Relaxed crystal structures

VMnGe (F-43m), relaxed in r2SCAN:
{"group": "F-43m", "cell": {"a": 5.799}, "sites": [["V", "4b", 0.5, 0.5, 0.5], ["Mn", "4c", 0.25, 0.25, 0.25], ["Ge", "4a", 0, 0, 0]]}

TiFeGe (F-43m), relaxed in r2SCAN:
{"group": "F-43m", "cell": {"a": 5.761}, "sites": [["Ti", "4b", 0.5, 0.5, 0.5], ["Fe", "4c", 0.25, 0.25, 0.25], ["Ge", "4a", 0, 0, 0]]}

MoMnGe (F-43m), relaxed in r2SCAN:
{"group": "F-43m", "cell": {"a": 5.707}, "sites": [["Mo", "4b", 0.5, 0.5, 0.5], ["Mn", "4c", 0.25, 0.25, 0.25], ["Ge", "4a", 0, 0, 0]]}
